Relaxed surfaces of SrIBr (Pnma)

Miller indices refer to the conventional cell with roughly a = 8.4 Å, b = 4.8 Å, c = 9.7 Å. A slab's termination, or an adsorbate's site, needn't be the most stable one. Unless it was free, the lattice is the bulk crystal's, which may come from another functional.

A (001) slab (8 Br, 8 I and 8 Sr atoms), relaxed in r2SCAN+rVV10:
24
Lattice="4.8204 0 0 0 8.4312 0 0 0 33.3052" pbc="T T F"
I 3.615 8.118 7.235
Sr 1.205 6.247 8.382
Br 1.205 3.107 8.475
Br 3.615 5.445 10.098
Sr 3.615 2.348 10.364
I 1.205 8.347 10.939
I 1.205 4.014 12.583
Sr 3.615 6.525 13.051
Br 3.615 1.245 13.53
Br 1.205 7.242 14.862
Sr 1.205 1.944 15.404
I 3.615 4.466 15.871
I 3.615 0.25 17.434
Sr 1.205 6.16 17.901
Br 1.205 3.026 18.443
Br 3.615 5.46 19.775
Sr 3.615 2.31 20.254
I 1.205 8.229 20.723
I 1.205 4.131 22.366
Sr 3.615 6.564 22.941
Br 3.615 1.23 23.207
Br 1.205 7.323 24.83
Sr 1.205 2.032 24.923
I 3.615 3.902 26.071

A (011) slab (12 Br, 12 I and 12 Sr atoms), relaxed in r2SCAN+rVV10:
36
Lattice="8.4312 0 0 0 10.8807 0 0 0 27.6539" pbc="T T F"
I 3.652 0.332 7.656
I 0.564 5.772 7.656
Br 7.062 2.503 8.556
Br 5.584 7.944 8.556
Sr 1.714 2.775 9.075
Sr 2.502 8.215 9.075
Sr 6.468 5.258 9.91
Sr 6.179 10.698 9.91
Br 3.327 5.359 10.094
Br 0.889 10.799 10.094
I 4.228 2.008 11.435
I 8.419 7.449 11.435
I 0.263 3.461 12.016
I 3.952 8.901 12.016
Br 7.126 0.054 12.944
Br 5.521 5.494 12.944
Sr 1.779 0.533 13.249
Sr 2.437 5.974 13.249
Sr 5.995 2.772 14.405
Sr 6.652 8.212 14.405
Br 2.911 3.251 14.71
Br 1.305 8.691 14.71
I 8.168 5.284 15.638
I 4.479 10.725 15.638
I 0.012 1.296 16.219
I 4.203 6.737 16.219
Br 5.104 3.386 17.56
Br 7.543 8.826 17.56
Sr 1.963 3.488 17.744
Sr 2.252 8.928 17.744
Sr 5.929 0.53 18.579
Sr 6.718 5.97 18.579
Br 2.847 0.801 19.098
Br 1.369 6.242 19.098
I 7.867 2.973 19.998
I 4.779 8.413 19.998

A (101) slab (8 Br, 8 I and 8 Sr atoms), relaxed in r2SCAN+rVV10 with the first 8 atoms held:
24
Lattice="4.8204 0 0 0 12.8934 0 0 0 27.5457" pbc="T T F"
I 1.205 2.306 13.13
Sr 3.615 12.584 13.163
I 3.615 9.044 13.467
Br 1.205 6.129 14.079
Sr 3.615 4.261 14.785
Br 1.205 11.615 14.909
Br 3.615 1.279 15.926
Sr 1.205 8.632 16.05
Br 1.205 12.193 6.935
Br 1.205 5.879 8.501
Sr 3.615 11.571 8.507
Br 3.615 8.709 9.381
Br 3.615 1.501 9.778
Sr 1.205 3.399 9.936
Sr 1.205 7.682 11.02
I 1.205 11.42 11.016
I 3.615 5.149 11.462
Br 3.615 6.779 16.947
I 1.205 3.754 17.244
Sr 1.205 0.291 17.704
I 3.615 10.546 17.853
Sr 3.615 4.749 19.392
I 3.615 1.436 19.851
I 1.205 6.236 20.81

A (010) slab (12 Br, 12 I and 12 Sr atoms), relaxed in r2SCAN+rVV10:
36
Lattice="8.4312 0 0 0 9.7546 0 0 0 27.451" pbc="T T F"
Br 5.134 5.872 7.208
Br 0.918 8.76 7.208
I 4.476 1.544 7.601
I 0.26 3.333 7.601
Sr 2.164 6.072 7.98
Sr 6.38 8.56 7.98
Sr 1.908 1.22 9.819
Sr 6.124 3.657 9.819
Br 7.27 0.67 10.146
Br 3.055 4.207 10.146
I 8.062 6.518 10.151
I 3.847 8.114 10.151
I 4.457 1.62 12.474
I 0.241 3.258 12.474
Br 5.406 5.528 12.471
Br 1.19 9.104 12.471
Sr 2.292 6.098 12.647
Sr 6.508 8.534 12.647
Sr 1.924 1.221 14.804
Sr 6.139 3.657 14.804
Br 7.241 0.651 14.98
Br 3.026 4.227 14.98
I 8.19 6.497 14.977
I 3.975 8.135 14.977
I 4.585 1.641 17.3
I 0.369 3.237 17.3
Br 5.377 5.548 17.305
Br 1.161 9.084 17.305
Sr 2.308 6.097 17.632
Sr 6.523 8.535 17.632
Sr 2.052 1.194 19.471
Sr 6.267 3.683 19.471
I 8.171 6.421 19.85
I 3.956 8.21 19.85
Br 7.513 0.995 20.243
Br 3.298 3.882 20.243

A (102) slab (12 Br, 12 I and 12 Sr atoms), relaxed in r2SCAN+rVV10:
36
Lattice="4.8204 0 0 0 19.4807 0 0 0 27.9425" pbc="T T F"
Br 3.615 13.518 7.612
I 1.205 16.94 8.111
Br 1.205 5.542 8.468
I 1.205 1.604 8.757
Sr 1.205 13.819 9.304
Sr 3.615 3.866 9.804
Sr 3.615 18.488 9.811
Sr 1.205 8.239 9.988
I 3.615 10.519 10.035
Br 3.615 6.737 11.031
I 3.615 15.29 11.309
Br 3.615 1.434 11.844
Br 1.205 18.163 11.831
I 1.205 4.29 12.461
Br 1.205 12.611 12.664
I 1.205 8.766 13.233
Sr 1.205 1.104 13.778
Sr 1.205 15.599 13.836
Sr 3.615 11.18 14.106
Sr 3.615 6.194 14.165
I 3.615 18.013 14.71
Br 3.615 14.168 15.279
I 3.615 3.008 15.482
Br 1.205 5.864 16.099
Br 3.615 8.615 16.111
I 1.205 11.489 16.633
Br 1.205 0.561 16.911
I 1.205 16.26 17.908
Sr 3.615 18.54 17.954
Sr 1.205 3.432 18.139
Sr 1.205 8.291 18.132
Sr 3.615 12.959 18.639
I 3.615 5.694 19.185
Br 3.615 1.756 19.475
I 3.615 9.839 19.831
Br 1.205 13.261 20.33

A (100) slab (8 Br, 8 I and 8 Sr atoms), relaxed in r2SCAN+rVV10:
24
Lattice="4.8204 0 0 0 9.7546 0 0 0 31.817" pbc="T T F"
I 3.615 6.693 7.785
Br 3.615 0.902 8.461
Sr 1.205 8.557 9.258
Sr 3.615 3.682 9.9
Br 1.205 5.457 10.455
I 1.205 1.633 11.438
I 3.615 8.138 11.882
Br 3.615 4.249 12.96
Sr 1.205 6.151 13.583
Sr 3.615 1.23 14.002
Br 1.205 9.13 14.684
I 1.205 3.233 15.693
I 3.615 6.522 16.124
Br 3.615 0.625 17.133
Sr 1.205 8.525 17.815
Sr 3.615 3.603 18.234
Br 1.205 5.506 18.857
I 1.205 1.617 19.935
I 3.615 8.122 20.379
Br 3.615 4.298 21.362
Sr 1.205 6.073 21.917
Sr 3.615 1.197 22.559
Br 1.205 8.853 23.356
I 1.205 3.061 24.032

A (201) slab (12 Br, 12 I and 12 Sr atoms), relaxed in r2SCAN+rVV10 with the first 12 atoms held:
36
Lattice="4.8204 0 0 0 21.2532 0 0 0 25.8843" pbc="T T F"
Br 1.205 15.202 11.57
Sr 3.615 13.209 11.683
Br 3.615 10.021 11.876
I 3.615 18.167 11.861
I 3.615 6.068 12.497
Sr 3.615 0.381 12.634
Sr 1.205 8.573 13.251
I 1.205 2.886 13.387
I 1.205 12.041 14.023
Br 1.205 20.186 14.008
Sr 1.205 16.999 14.202
Br 3.615 15.005 14.315
Br 1.205 2.335 7.222
Br 3.615 18.971 7.728
I 3.615 5.943 7.923
Sr 3.615 0.745 8.078
I 3.615 15.155 8.61
Sr 3.615 9.178 8.997
I 1.205 11.555 8.999
Sr 1.205 17.385 9.286
Sr 1.205 4.723 10.041
Br 1.205 7.837 10.195
I 1.205 20.895 10.225
Br 3.615 2.737 10.366
Br 1.205 6.218 15.518
Br 3.615 1.117 15.69
I 3.615 9.312 15.659
Sr 3.615 4.231 15.844
Sr 3.615 12.822 16.599
I 3.615 18.652 16.886
Sr 1.205 21.029 16.887
I 1.205 15.052 17.274
Sr 1.205 8.209 17.806
I 1.205 3.011 17.962
Br 1.205 11.236 18.156
Br 3.615 6.619 18.662

A (210) slab (16 Br, 16 I and 16 Sr atoms), relaxed in r2SCAN+rVV10:
48
Lattice="9.7546 0 0 0 12.8074 0 0 0 26.8075" pbc="T T F"
I 1.676 1.731 7.909
I 3.202 8.135 7.909
Sr 1.313 5.098 8.186
Sr 3.564 11.501 8.186
Br 5.574 0.935 8.441
Br 4.296 4.542 8.37
Br 9.058 7.339 8.441
Br 0.582 10.945 8.37
I 8.155 3.766 9.284
I 6.477 10.17 9.284
Sr 8.524 0.337 9.639
Sr 6.108 6.741 9.639
Sr 3.807 2.395 10.637
Sr 1.07 8.799 10.637
I 1.672 5.356 11.335
I 3.205 11.759 11.335
Br 0.725 1.714 11.695
Br 4.153 8.118 11.695
Br 5.484 4.682 11.919
Br 9.148 11.086 11.919
I 6.499 1.036 12.348
I 8.133 7.44 12.348
Sr 8.529 3.934 12.705
Sr 6.103 10.337 12.705
Sr 3.652 6.099 14.103
Sr 1.225 12.502 14.103
I 3.256 2.592 14.46
I 1.622 8.996 14.46
Br 0.607 5.35 14.889
Br 4.271 11.754 14.889
Br 9.03 1.914 15.112
Br 5.602 8.318 15.112
I 6.55 4.677 15.472
I 8.082 11.08 15.472
Sr 5.948 1.233 16.171
Sr 8.684 7.637 16.171
Sr 1.231 3.291 17.169
Sr 3.647 9.695 17.169
I 3.277 6.266 17.524
I 1.6 12.669 17.524
Br 4.18 2.693 18.367
Br 9.173 5.491 18.437
Br 0.697 9.097 18.367
Br 5.459 11.894 18.437
Sr 6.191 4.934 18.621
Sr 8.441 11.338 18.621
I 8.079 1.898 18.898
I 6.553 8.301 18.898
